Relaxed structures: Pm-3m PdCu3(111) on P63/mmc BN(0001)

3 cells of PdCu3(111) on 13 of BN(0001), with [11-2] along [7-5-20]; the film is strained by +0.5% and +0.5% in the plane and −0.1% along its normal. The learned potential PET-MAD placed the film on the substrate, for up to three pairs of terminations. DFT then relaxed up to 6 Å on each side of the interface, with the rest of the substrate held and the rest of the film rigid, and the same atoms of each slab alone.

The interface (78 B, 54 Cu, 78 N and 18 Pd atoms), relaxed in r2SCAN+rVV10:
228
Lattice="-2.5023 8.6682 0 -6.2557 -6.5011 0 0 0 43.2" pbc="T T F"
B -6.239 -5.056 6.57
N -6.239 -3.612 6.569
N -3.737 -3.611 6.569
B -4.988 -2.889 6.57
N -7.49 -1.444 6.569
N -4.988 -1.444 6.569
N -2.486 -1.444 6.569
B -6.239 -0.722 6.57
B -3.737 -0.722 6.57
B -1.234 -0.722 6.57
N -6.239 0.723 6.569
N -3.737 0.723 6.569
N -1.235 0.723 6.569
B -7.49 1.445 6.57
B -4.988 1.445 6.57
B -2.486 1.445 6.57
N -7.49 2.89 6.569
N -4.988 2.89 6.569
N -2.486 2.89 6.569
B -6.239 3.612 6.57
B -3.737 3.612 6.57
B -1.235 3.612 6.57
N -3.737 5.057 6.569
B -4.988 5.779 6.57
B -2.486 5.779 6.57
N -2.486 7.224 6.569
N -6.266 -5.066 9.893
B -6.265 -3.621 9.893
B -3.763 -3.621 9.893
N -5.014 -2.898 9.893
B -7.516 -1.454 9.893
B -5.014 -1.454 9.893
B -2.512 -1.454 9.893
N -6.266 -0.732 9.893
N -3.763 -0.732 9.893
N -1.261 -0.732 9.893
B -6.265 0.713 9.893
B -3.763 0.713 9.893
B -1.261 0.713 9.893
N -7.517 1.436 9.893
N -5.014 1.436 9.893
N -2.512 1.436 9.893
B -7.516 2.88 9.893
B -5.014 2.88 9.893
B -2.512 2.88 9.893
N -6.266 3.603 9.893
N -3.763 3.603 9.893
N -1.261 3.603 9.893
B -3.763 5.047 9.893
N -5.014 5.77 9.893
N -2.512 5.77 9.893
B -2.512 7.214 9.893
B -6.256 -5.056 13.261
N -6.256 -3.612 13.261
N -3.753 -3.612 13.261
B -5.005 -2.889 13.261
N -7.507 -1.445 13.261
N -5.005 -1.445 13.261
N -2.502 -1.445 13.261
B -6.256 -0.722 13.261
B -3.753 -0.722 13.261
B -1.251 -0.722 13.261
N -6.256 0.722 13.261
N -3.753 0.722 13.261
N -1.251 0.722 13.261
B -7.507 1.445 13.261
B -5.005 1.445 13.261
B -2.502 1.445 13.261
N -7.507 2.889 13.261
N -5.005 2.889 13.261
N -2.502 2.889 13.261
B -6.256 3.612 13.261
B -3.753 3.612 13.261
B -1.251 3.612 13.261
N -3.753 5.056 13.261
B -5.005 5.779 13.261
B -2.502 5.779 13.261
N -2.502 7.223 13.261
N -6.256 -5.056 16.497
B -6.256 -3.612 16.497
B -3.753 -3.612 16.497
N -5.005 -2.889 16.497
B -7.507 -1.445 16.497
B -5.005 -1.445 16.497
B -2.502 -1.445 16.497
N -6.256 -0.722 16.497
N -3.753 -0.722 16.497
N -1.251 -0.722 16.497
B -6.256 0.722 16.497
B -3.753 0.722 16.497
B -1.251 0.722 16.497
N -7.507 1.445 16.497
N -5.005 1.445 16.497
N -2.502 1.445 16.497
B -7.507 2.889 16.497
B -5.005 2.889 16.497
B -2.502 2.889 16.497
N -6.256 3.612 16.497
N -3.753 3.612 16.497
N -1.251 3.612 16.497
B -3.753 5.056 16.497
N -5.005 5.779 16.497
N -2.502 5.779 16.497
B -2.502 7.223 16.497
B -6.247 -5.053 19.805
N -6.247 -3.608 19.808
N -3.745 -3.608 19.808
B -4.996 -2.886 19.807
N -7.498 -1.441 19.804
N -4.996 -1.441 19.808
N -2.493 -1.441 19.804
B -6.247 -0.719 19.805
B -3.745 -0.719 19.806
B -1.242 -0.719 19.803
N -6.247 0.726 19.803
N -3.744 0.726 19.803
N -1.242 0.726 19.803
B -7.498 1.448 19.803
B -4.996 1.448 19.804
B -2.493 1.448 19.804
N -7.498 2.893 19.804
N -4.995 2.893 19.803
N -2.493 2.893 19.804
B -6.247 3.615 19.805
B -3.744 3.616 19.804
B -1.242 3.615 19.806
N -3.745 5.06 19.803
B -4.996 5.783 19.805
B -2.493 5.783 19.804
N -2.493 7.227 19.803
N -6.244 -5.049 23.086
B -6.246 -3.606 23.121
B -3.74 -3.605 23.122
B -7.497 -1.438 23.092
B -4.994 -1.434 23.124
B -2.492 -1.435 23.09
N -6.246 -0.715 23.093
N -3.743 -0.714 23.086
N -1.241 -0.714 23.072
B -6.245 0.73 23.083
B -3.743 0.73 23.082
B -1.24 0.731 23.08
N -7.495 1.453 23.071
N -4.994 1.453 23.07
N -2.491 1.452 23.068
B -7.495 2.898 23.088
B -4.993 2.898 23.081
B -2.491 2.897 23.083
N -6.244 3.62 23.084
N -3.742 3.621 23.069
N -1.24 3.619 23.088
B -3.743 5.065 23.081
N -4.993 5.788 23.089
N -2.492 5.786 23.072
B -2.491 7.232 23.088
N -4.993 -2.881 23.152
Pd -4.938 -2.859 26.12
Cu -5.54 -5.393 26.229
Cu -2.441 -2.116 26.23
Cu -6.83 -1.064 26.228
Cu -4.273 -0.34 26.229
Cu -1.832 0.369 26.238
Cu -6.199 1.508 26.238
Pd -3.685 2.199 26.154
Cu -1.196 2.958 26.232
Cu -5.59 3.978 26.233
Cu -3.026 4.72 26.236
Pd -2.434 7.255 26.15
Cu -4.519 -4.288 28.272
Cu -6.371 -2.501 28.268
Cu -3.898 -1.788 28.271
Cu -1.373 -1.059 28.277
Pd -5.761 0.03 28.283
Cu -3.266 0.761 28.282
Pd -0.76 1.476 28.283
Cu -7.649 1.831 28.281
Cu -5.126 2.556 28.28
Cu -2.643 3.274 28.282
Pd -4.512 5.084 28.284
Cu -2.011 5.818 28.28
Cu -5.954 -3.947 30.374
Cu -3.452 -3.225 30.374
Cu -5.328 -1.42 30.374
Pd -2.828 -0.698 30.366
Cu -0.325 0.026 30.375
Cu -7.204 0.387 30.375
Cu -4.704 1.109 30.376
Cu -2.2 1.83 30.377
Pd -6.581 2.917 30.366
Cu -4.077 3.638 30.377
Pd -1.573 4.36 30.366
Cu -3.451 6.165 30.375
Cu -5.526 -5.395 32.461
Pd -4.896 -2.868 32.473
Cu -2.395 -2.146 32.462
Cu -6.773 -1.061 32.463
Cu -4.275 -0.338 32.461
Cu -1.768 0.384 32.463
Cu -6.148 1.466 32.462
Pd -3.645 2.188 32.473
Cu -1.143 2.911 32.462
Cu -5.521 3.995 32.463
Cu -3.024 4.718 32.461
Pd -2.394 7.245 32.473
Cu -4.478 -4.322 34.552
Cu -6.369 -2.502 34.553
Cu -3.849 -1.774 34.553
Cu -1.365 -1.057 34.553
Pd -5.732 0.024 34.554
Cu -3.227 0.734 34.552
Pd -0.728 1.469 34.554
Cu -7.602 1.837 34.553
Cu -5.118 2.555 34.553
Cu -2.598 3.282 34.553
Pd -4.481 5.081 34.554
Cu -1.976 5.79 34.552
Cu -5.918 -3.925 36.61
Cu -3.473 -3.219 36.609
Cu -5.306 -1.45 36.611
Cu -0.301 -0.006 36.611
Cu -7.226 0.393 36.609
Cu -4.667 1.132 36.61
Cu -2.221 1.838 36.609
Cu -4.055 3.606 36.611
Cu -3.416 6.188 36.61
Pd -2.812 -0.699 36.665
Pd -6.566 2.913 36.665
Pd -1.561 4.358 36.665

The strained slab of Pm-3m PdCu3(111) alone (54 Cu and 18 Pd atoms), relaxed in r2SCAN+rVV10:
72
Lattice="-2.5023 8.6682 0 -6.2557 -6.5011 0 0 0 24" pbc="T T F"
Cu -5.519 -5.399 6.813
Pd -4.925 -2.863 6.757
Cu -2.432 -2.11 6.813
Cu -6.826 -1.081 6.814
Cu -4.268 -0.342 6.813
Cu -1.821 0.363 6.814
Cu -6.185 1.502 6.813
Pd -3.674 2.194 6.757
Cu -1.181 2.947 6.813
Cu -5.575 3.975 6.814
Cu -3.017 4.714 6.813
Pd -2.423 7.25 6.757
Cu -4.51 -4.294 8.869
Cu -6.373 -2.503 8.869
Cu -3.89 -1.787 8.87
Cu -1.368 -1.058 8.869
Pd -5.757 0.028 8.87
Cu -3.259 0.762 8.869
Pd -0.753 1.473 8.87
Cu -7.644 1.825 8.87
Cu -5.122 2.554 8.869
Cu -2.639 3.269 8.87
Pd -4.506 5.084 8.87
Cu -2.008 5.819 8.869
Pd -2.839 -0.693 10.947
Pd -6.593 2.919 10.947
Pd -1.588 4.364 10.947
Cu -5.969 -3.944 10.96
Cu -3.466 -3.221 10.96
Cu -5.342 -1.415 10.96
Cu -0.338 0.03 10.96
Cu -7.219 0.391 10.96
Cu -4.717 1.113 10.96
Cu -2.215 1.836 10.96
Cu -4.091 3.642 10.96
Cu -3.466 6.169 10.96
Cu -5.555 -5.386 13.038
Cu -2.423 -2.136 13.04
Cu -6.801 -1.052 13.04
Cu -4.304 -0.329 13.038
Cu -1.797 0.393 13.04
Cu -6.177 1.475 13.04
Cu -1.172 2.92 13.04
Cu -5.55 4.005 13.04
Cu -3.053 4.727 13.038
Pd -4.925 -2.859 13.05
Pd -3.673 2.198 13.05
Pd -2.422 7.254 13.05
Cu -4.507 -4.313 15.13
Cu -6.398 -2.493 15.13
Cu -3.877 -1.765 15.13
Cu -1.393 -1.048 15.13
Pd -5.761 0.033 15.132
Cu -3.256 0.743 15.13
Pd -0.756 1.478 15.132
Cu -7.631 1.847 15.13
Cu -5.147 2.564 15.13
Cu -2.626 3.291 15.13
Pd -4.51 5.09 15.132
Cu -2.005 5.8 15.13
Cu -5.947 -3.916 17.188
Cu -3.501 -3.209 17.186
Cu -5.334 -1.441 17.188
Pd -2.841 -0.689 17.243
Cu -0.33 0.003 17.188
Cu -7.255 0.402 17.186
Cu -4.696 1.141 17.188
Cu -2.25 1.847 17.186
Pd -6.594 2.922 17.243
Cu -4.083 3.615 17.188
Pd -1.59 4.367 17.243
Cu -3.444 6.197 17.188
